Relaxed crystal structures

Mg2CdIn (P4/mmm), relaxed in r2SCAN:
{"group": "P4/mmm", "cell": {"a": 4.483, "c": 4.352}, "sites": [["In", "1a", 0, 0, 0], ["Cd", "1c", 0.5, 0.5, 0], ["Mg", "2e", 0, 0.5, 0.5]]}

Sr11In4 (Pm-3m), no spin, relaxed in r2SCAN:
{"group": "Pm-3m", "cell": {"a": 8.458}, "sites": [["In", "1a", 0, 0, 0], ["In", "3c", 0, 0.5, 0.5], ["Sr", "3d", 0.5, 0, 0], ["Sr", "8g", 0.2698, 0.2698, 0.2698]]}

LiMgIn2 (P4/mmm), relaxed in r2SCAN:
{"group": "P4/mmm", "cell": {"a": 4.424, "c": 4.372}, "sites": [["Li", "1a", 0, 0, 0], ["Mg", "1c", 0.5, 0.5, 0], ["In", "2e", 0, 0.5, 0.5]]}

Ca2CdIn (Fm-3m), relaxed in PBEsol:
{"group": "Fm-3m", "cell": {"a": 7.564}, "sites": [["In", "4a", 0, 0, 0], ["Cd", "4b", 0.5, 0.5, 0.5], ["Ca", "8c", 0.25, 0.25, 0.25]]}

Mg2ZnIn (P4/mmm), relaxed in PBEsol:
{"group": "P4/mmm", "cell": {"a": 4.344, "c": 4.214}, "sites": [["In", "1a", 0, 0, 0], ["Zn", "1c", 0.5, 0.5, 0], ["Mg", "2e", 0, 0.5, 0.5]]}

Mg2CdIn (P4/mmm), relaxed in r2SCAN:
{"group": "P4/mmm", "cell": {"a": 3.179, "c": 8.682}, "sites": [["In", "1a", 0, 0, 0], ["Cd", "1b", 0, 0, 0.5], ["Mg", "2h", 0.5, 0.5, 0.2596]]}

Mg2HgIn (P4/mmm), relaxed in r2SCAN:
{"group": "P4/mmm", "cell": {"a": 4.539, "c": 4.186}, "sites": [["In", "1a", 0, 0, 0], ["Hg", "1c", 0.5, 0.5, 0], ["Mg", "2e", 0, 0.5, 0.5]]}
